Relaxed structures: Fddd TiGe2(010) on R-3m Ba3V2O8(0001)

4 cells of TiGe2(010) on 3 of Ba3V2O8(0001), with [10-1] along [10-10]; the film is strained by −0.7% and −1.3% in the plane and +0.8% along its normal. The learned potential PET-MAD placed the film on the substrate, for up to three pairs of terminations. DFT then relaxed up to 6 Å on each side of the interface, with the rest of the substrate held and the rest of the film rigid, and the same atoms of each slab alone.

The interface (27 Ba, 48 Ge, 72 O, 24 Ti and 18 V atoms), relaxed in r2SCAN+rVV10:
189
Lattice="0 9.9606 0 -8.6261 -4.9803 0 0 0 48" pbc="T T F"
Ba -5.745 -0.002 6.98
Ba -8.62 4.979 6.98
Ba -2.87 4.979 6.98
O -7.123 -2.504 7.442
O -2.897 0.064 7.428
O -7.234 2.442 7.438
O -1.483 2.442 7.438
O -4.248 2.477 7.442
O -5.773 5.044 7.428
O -0.022 5.044 7.428
O -4.359 7.423 7.438
O -1.373 7.457 7.442
V -2.875 1.658 8.029
V -5.75 6.638 8.029
V 0.001 6.638 8.029
O -5.752 -0.006 9.446
O -2.876 4.974 9.446
O -0.001 9.954 9.446
Ba -8.625 -1.654 9.519
Ba -2.874 -1.654 9.519
Ba -5.75 3.327 9.519
O -8.625 1.642 9.741
O -2.874 1.642 9.741
O -5.749 6.622 9.741
V -5.751 0 11.156
V 0 0 11.156
V -2.876 4.98 11.156
O -7.15 -0.808 11.723
O -4.352 -0.808 11.723
O -1.399 -0.808 11.723
O -5.751 1.616 11.723
O 0 1.615 11.723
O -7.227 4.173 11.723
O -4.274 4.173 11.723
O -1.476 4.173 11.723
O -2.875 6.596 11.723
Ba -5.751 -3.32 12.297
Ba -2.875 1.66 12.297
Ba 0 6.64 12.297
Ba -2.875 -1.66 13.929
Ba -5.751 3.32 13.929
Ba 0 3.32 13.929
O -7.227 -4.173 14.503
O -5.751 -1.615 14.503
O -7.15 0.808 14.503
O -4.352 0.808 14.503
O -1.399 0.808 14.503
O -2.875 3.365 14.503
O -4.274 5.788 14.503
O -1.476 5.788 14.503
O 0 8.345 14.503
V -5.751 0 15.086
V 0 0 15.086
V -2.875 4.98 15.086
O -2.875 -1.66 16.532
O -5.751 3.32 16.532
O 0 3.32 16.532
Ba -5.751 -3.32 16.661
Ba -2.875 1.66 16.661
Ba 0 6.64 16.661
O -5.751 0 16.79
O 0 0 16.79
O -2.875 4.98 16.79
V -2.875 -1.66 18.235
V -5.751 3.32 18.235
V 0 3.32 18.235
O -7.227 -2.468 18.818
O -4.274 -2.468 18.818
O -2.875 -0.045 18.818
O -7.15 2.512 18.818
O -4.352 2.512 18.818
O -1.399 2.512 18.818
O -5.751 4.936 18.818
O 0 4.936 18.818
O -1.476 7.493 18.818
Ba -5.751 0 19.393
Ba 0 0 19.393
Ba -2.875 4.98 19.393
Ba -5.751 -3.32 21.024
Ba -2.875 1.66 21.024
Ba 0 6.64 21.024
O -7.227 -0.852 21.599
O -4.274 -0.852 21.599
O -1.476 -0.852 21.599
O -5.751 1.705 21.599
O 0 1.705 21.599
O -7.15 4.128 21.599
O -4.352 4.128 21.599
O -1.399 4.128 21.599
O -2.875 6.685 21.599
V -8.625 -1.661 22.156
V -2.876 -1.66 22.166
V -5.752 3.321 22.166
O -8.592 1.893 23.646
O -5.583 6.522 23.603
O -3.087 1.528 23.651
Ba -5.682 0.083 23.811
Ba -2.939 5.009 23.786
Ba -0.02 9.851 23.812
O -5.745 3.314 23.874
O -0.008 3.326 23.856
O -2.865 8.295 23.874
V -5.738 6.63 25.298
V -2.913 1.63 25.354
V -8.618 1.697 25.35
O -7.163 -4.085 25.838
O -5.724 -1.715 25.824
O -1.409 5.859 25.847
O -7.269 0.806 25.872
O -1.498 0.843 25.865
O -2.842 3.263 25.854
O -4.403 5.833 26.038
O -4.267 0.905 26.115
O -8.6 3.235 26.107
Ba -0.029 3.324 26.284
Ba -5.697 3.398 26.36
Ba -2.922 8.202 26.36
Ge -6.566 -2.88 29.028
Ge -2.203 4.647 28.972
Ge -2.098 -0.12 29.158
Ge -6.646 1.914 29.174
Ti -4.399 0.838 29.732
Ti -4.398 5.822 29.75
Ti -0.086 8.309 29.775
Ti -0.098 3.326 29.884
Ge -4.366 -1.642 30.197
Ge -4.354 3.327 30.168
Ge -8.609 -4.138 30.345
Ge -0.125 5.807 30.322
Ge -6.536 -0.425 30.95
Ge -6.5 4.533 30.946
Ge -2.256 7.059 30.944
Ge -2.244 2.063 30.96
Ti -6.542 -2.908 31.869
Ti -2.236 -0.433 31.896
Ti -6.548 2.078 31.904
Ti -2.234 4.557 31.854
Ge -4.389 0.83 32.519
Ge -4.385 5.807 32.531
Ge -0.076 8.299 32.542
Ge -0.074 3.322 32.595
Ge -4.394 -1.663 33.228
Ge -0.073 0.822 33.236
Ge -4.38 3.317 33.233
Ge -0.077 5.813 33.236
Ti -6.547 -0.415 33.872
Ti -2.229 2.066 33.874
Ti -6.544 4.557 33.867
Ti -2.233 7.055 33.869
Ge -6.544 -2.909 34.677
Ge -2.231 -0.419 34.677
Ge -6.544 2.071 34.677
Ge -2.231 4.561 34.677
Ge -4.387 0.825 35.414
Ge -0.073 3.315 35.414
Ge -4.387 5.805 35.414
Ge -0.073 8.296 35.414
Ti -4.388 -1.663 36.143
Ti -0.075 0.827 36.143
Ti -4.388 3.317 36.143
Ti -0.075 5.808 36.143
Ge -6.544 -0.416 36.867
Ge -2.231 2.074 36.867
Ge -6.544 4.564 36.867
Ge -2.231 7.054 36.867
Ge -6.544 -2.905 37.532
Ge -2.231 -0.415 37.532
Ge -6.544 2.075 37.532
Ge -2.231 4.565 37.532
Ti -4.388 0.829 38.203
Ti -0.075 3.319 38.203
Ti -4.388 5.809 38.203
Ti -0.075 8.299 38.203
Ge -4.39 -1.662 39.139
Ge -0.077 0.828 39.139
Ge -4.39 3.319 39.139
Ge -0.077 5.809 39.139
Ge -6.548 -0.423 39.766
Ge -2.235 2.067 39.766
Ge -6.548 4.558 39.766
Ge -2.235 7.048 39.766
Ti -6.538 -2.914 40.27
Ti -2.225 -0.424 40.27
Ti -6.538 2.066 40.27
Ti -2.225 4.556 40.27
Ge -4.388 0.806 41.007
Ge -0.075 3.296 41.007
Ge -4.388 5.786 41.007
Ge -0.075 8.276 41.007

The strained slab of Fddd TiGe2(010) alone (48 Ge and 24 Ti atoms), relaxed in r2SCAN+rVV10:
72
Lattice="0 9.9606 0 -8.6261 -4.9803 0 0 0 25.6" pbc="T T F"
Ge -6.578 -2.921 6.809
Ge -2.269 -0.418 6.809
Ge -6.582 2.072 6.809
Ge -2.265 4.55 6.809
Ti -4.403 0.878 7.568
Ti -0.083 3.365 7.568
Ti -4.397 5.855 7.568
Ti -0.09 8.348 7.568
Ge -4.443 -1.613 8.013
Ge -0.131 0.877 8.021
Ge -4.444 3.367 8.021
Ge -0.131 5.858 8.013
Ge -6.579 -0.343 8.699
Ge -2.266 2.148 8.694
Ge -6.579 4.638 8.694
Ge -2.266 7.128 8.699
Ti -6.572 -2.839 9.629
Ti -2.258 -0.351 9.628
Ti -6.571 2.14 9.628
Ti -2.259 4.631 9.629
Ge -4.417 0.889 10.312
Ge -0.105 3.38 10.312
Ge -4.418 5.87 10.312
Ge -0.104 8.359 10.312
Ge -4.418 -1.599 10.982
Ge -0.105 0.891 10.982
Ge -4.418 3.381 10.982
Ge -0.105 5.872 10.982
Ti -6.575 -0.352 11.623
Ti -2.262 2.138 11.622
Ti -6.575 4.628 11.622
Ti -2.261 7.118 11.623
Ge -6.575 -2.843 12.434
Ge -2.262 -0.353 12.434
Ge -6.575 2.138 12.434
Ge -2.262 4.628 12.434
Ge -4.418 0.892 13.171
Ge -0.105 3.382 13.171
Ge -4.418 5.872 13.171
Ge -0.105 8.362 13.171
Ti -4.42 -1.596 13.9
Ti -0.107 0.894 13.9
Ti -4.42 3.384 13.9
Ti -0.107 5.874 13.9
Ge -6.575 -0.35 14.624
Ge -2.262 2.141 14.624
Ge -6.575 4.631 14.624
Ge -2.262 7.121 14.624
Ge -6.575 -2.839 15.288
Ge -2.262 -0.349 15.288
Ge -6.575 2.142 15.288
Ge -2.262 4.632 15.288
Ti -4.419 0.895 15.96
Ti -0.106 3.386 15.96
Ti -4.419 5.876 15.96
Ti -0.106 8.366 15.96
Ge -4.421 -1.595 16.896
Ge -0.108 0.895 16.896
Ge -4.421 3.385 16.896
Ge -0.108 5.875 16.896
Ge -6.58 -0.356 17.523
Ge -2.267 2.134 17.523
Ge -6.58 4.624 17.523
Ge -2.267 7.114 17.523
Ti -6.569 -2.848 18.027
Ti -2.256 -0.357 18.027
Ti -6.569 2.133 18.027
Ti -2.256 4.623 18.027
Ge -4.419 0.872 18.764
Ge -0.106 3.363 18.764
Ge -4.419 5.853 18.764
Ge -0.106 8.343 18.764
